Relaxed structures: SrPtCu4

In SrPtCu4, every Sr atom was replaced by Ca, Ba or La. Each began in the structure of SrPtCu4, and the atoms and the lattice relaxed within its symmetry.

SrPtCu4 (P-6m2), relaxed in SCAN (VASP):
{"group": "P-6m2", "cell": {"a": 5.219, "c": 4.054}, "sites": [["Cu", "1e", "2/3", "1/3", 0], ["Cu", "3k", 0.5041, 0.0082, 0.5], ["Pt", "1c", "1/3", "2/3", 0], ["Sr", "1a", 0, 0, 0]]}

SrPtCu4 (P-6m2), relaxed in HSE06 (our DFT code):
{"group": "P-6m2", "cell": {"a": 5.285, "c": 4.165}, "sites": [["Cu", "1e", "2/3", "1/3", 0], ["Cu", "3k", 0.5035, 0.007, 0.5], ["Pt", "1c", "1/3", "2/3", 0], ["Sr", "1a", 0, 0, 0]]}

SrPtCu4 (P-6m2), relaxed in HISS+SOC (our DFT code):
{"group": "P-6m2", "cell": {"a": 5.276, "c": 4.168}, "sites": [["Cu", "1e", "2/3", "1/3", 0], ["Cu", "3k", 0.5031, 0.0062, 0.5], ["Pt", "1c", "1/3", "2/3", 0], ["Sr", "1a", 0, 0, 0]]}

CaPtCu4 (P-6m2), relaxed in SCAN (VASP):
{"group": "P-6m2", "cell": {"a": 5.052, "c": 4.091}, "sites": [["Ca", "1a", 0, 0, 0], ["Cu", "1e", "2/3", "1/3", 0], ["Cu", "3k", 0.5034, 0.0068, 0.5], ["Pt", "1c", "1/3", "2/3", 0]]}

CaPtCu4 (P-6m2), relaxed in TM (VASP):
{"group": "P-6m2", "cell": {"a": 5.045, "c": 4.114}, "sites": [["Ca", "1a", 0, 0, 0], ["Cu", "1e", "2/3", "1/3", 0], ["Cu", "3k", 0.5038, 0.0077, 0.5], ["Pt", "1c", "1/3", "2/3", 0]]}

CaPtCu4 (P-6m2), relaxed in HSE06 (our DFT code):
{"group": "P-6m2", "cell": {"a": 5.125, "c": 4.195}, "sites": [["Ca", "1a", 0, 0, 0], ["Cu", "1e", "2/3", "1/3", 0], ["Cu", "3k", 0.5029, 0.0059, 0.5], ["Pt", "1c", "1/3", "2/3", 0]]}

CaPtCu4 (P-6m2), relaxed in HISS+SOC (our DFT code):
{"group": "P-6m2", "cell": {"a": 5.119, "c": 4.196}, "sites": [["Ca", "1a", 0, 0, 0], ["Cu", "1e", "2/3", "1/3", 0], ["Cu", "3k", 0.5027, 0.0054, 0.5], ["Pt", "1c", "1/3", "2/3", 0]]}

BaPtCu4 (P-6m2), relaxed in PBEsol (our DFT code):
{"group": "P-6m2", "cell": {"a": 5.335, "c": 4.057}, "sites": [["Ba", "1a", 0, 0, 0], ["Cu", "1e", "2/3", "1/3", 0], ["Cu", "3k", 0.5053, 0.0106, 0.5], ["Pt", "1c", "1/3", "2/3", 0]]}

BaPtCu4 (P-6m2), relaxed in SCAN (VASP):
{"group": "P-6m2", "cell": {"a": 5.389, "c": 4.019}, "sites": [["Ba", "1a", 0, 0, 0], ["Cu", "1e", "2/3", "1/3", 0], ["Cu", "3k", 0.5055, 0.011, 0.5], ["Pt", "1c", "1/3", "2/3", 0]]}

BaPtCu4 (P-6m2), relaxed in TM (VASP):
{"group": "P-6m2", "cell": {"a": 5.332, "c": 4.075}, "sites": [["Ba", "1a", 0, 0, 0], ["Cu", "1e", "2/3", "1/3", 0], ["Cu", "3k", 0.5042, 0.0085, 0.5], ["Pt", "1c", "1/3", "2/3", 0]]}

BaPtCu4 (P-6m2), relaxed in HSE06 (our DFT code):
{"group": "P-6m2", "cell": {"a": 5.444, "c": 4.141}, "sites": [["Ba", "1a", 0, 0, 0], ["Cu", "1e", "2/3", "1/3", 0], ["Cu", "3k", 0.5041, 0.0082, 0.5], ["Pt", "1c", "1/3", "2/3", 0]]}

BaPtCu4 (P-6m2), relaxed in HISS+SOC (our DFT code):
{"group": "P-6m2", "cell": {"a": 5.442, "c": 4.139}, "sites": [["Ba", "1a", 0, 0, 0], ["Cu", "1e", "2/3", "1/3", 0], ["Cu", "3k", 0.5037, 0.0073, 0.5], ["Pt", "1c", "1/3", "2/3", 0]]}

LaPtCu4 (P-6m2), relaxed in SCAN (VASP):
{"group": "P-6m2", "cell": {"a": 5.142, "c": 4.147}, "sites": [["Cu", "1e", "2/3", "1/3", 0], ["Cu", "3k", 0.5036, 0.0071, 0.5], ["La", "1a", 0, 0, 0], ["Pt", "1c", "1/3", "2/3", 0]]}

LaPtCu4 (P-6m2), relaxed in TM (VASP):
{"group": "P-6m2", "cell": {"a": 5.145, "c": 4.148}, "sites": [["Cu", "1e", "2/3", "1/3", 0], ["Cu", "3k", 0.5042, 0.0084, 0.5], ["La", "1a", 0, 0, 0], ["Pt", "1c", "1/3", "2/3", 0]]}

LaPtCu4 (P-6m2), relaxed in HISS+SOC (our DFT code):
{"group": "P-6m2", "cell": {"a": 5.195, "c": 4.266}, "sites": [["Cu", "1e", "2/3", "1/3", 0], ["Cu", "3k", 0.5022, 0.0043, 0.5], ["La", "1a", 0, 0, 0], ["Pt", "1c", "1/3", "2/3", 0]]}

LaPtCu4 (P-6m2), held on the lattice of SrPtCu4, relaxed in r2SCAN (our DFT code):
{"group": "P-6m2", "cell": {"a": 5.238, "c": 4.099}, "sites": [["Cu", "1e", "2/3", "1/3", 0], ["Cu", "3k", 0.5047, 0.0094, 0.5], ["La", "1a", 0, 0, 0], ["Pt", "1c", "1/3", "2/3", 0]]}

LaPtCu4 (P-6m2), held on the lattice of SrPtCu4, relaxed in PBEsol (our DFT code):
{"group": "P-6m2", "cell": {"a": 5.188, "c": 4.086}, "sites": [["Cu", "1e", "2/3", "1/3", 0], ["Cu", "3k", 0.5043, 0.0087, 0.5], ["La", "1a", 0, 0, 0], ["Pt", "1c", "1/3", "2/3", 0]]}

LaPtCu4 (P-6m2), held on the lattice of SrPtCu4, relaxed in SCAN (VASP):
{"group": "P-6m2", "cell": {"a": 5.22, "c": 4.052}, "sites": [["Cu", "1e", "2/3", "1/3", 0], ["Cu", "3k", 0.5041, 0.0081, 0.5], ["La", "1a", 0, 0, 0], ["Pt", "1c", "1/3", "2/3", 0]]}

LaPtCu4 (P-6m2), held on the lattice of SrPtCu4, relaxed in TM (VASP):
{"group": "P-6m2", "cell": {"a": 5.197, "c": 4.094}, "sites": [["Cu", "1e", "2/3", "1/3", 0], ["Cu", "3k", 0.5041, 0.0082, 0.5], ["La", "1a", 0, 0, 0], ["Pt", "1c", "1/3", "2/3", 0]]}

LaPtCu4 (P-6m2), held on the lattice of SrPtCu4, relaxed in HSE06 (our DFT code):
{"group": "P-6m2", "cell": {"a": 5.285, "c": 4.165}, "sites": [["Cu", "1e", "2/3", "1/3", 0], ["Cu", "3k", 0.5033, 0.0065, 0.5], ["La", "1a", 0, 0, 0], ["Pt", "1c", "1/3", "2/3", 0]]}

LaPtCu4 (P-6m2), held on the lattice of SrPtCu4, relaxed in HISS+SOC (our DFT code):
{"group": "P-6m2", "cell": {"a": 5.276, "c": 4.168}, "sites": [["Cu", "1e", "2/3", "1/3", 0], ["Cu", "3k", 0.5029, 0.0057, 0.5], ["La", "1a", 0, 0, 0], ["Pt", "1c", "1/3", "2/3", 0]]}
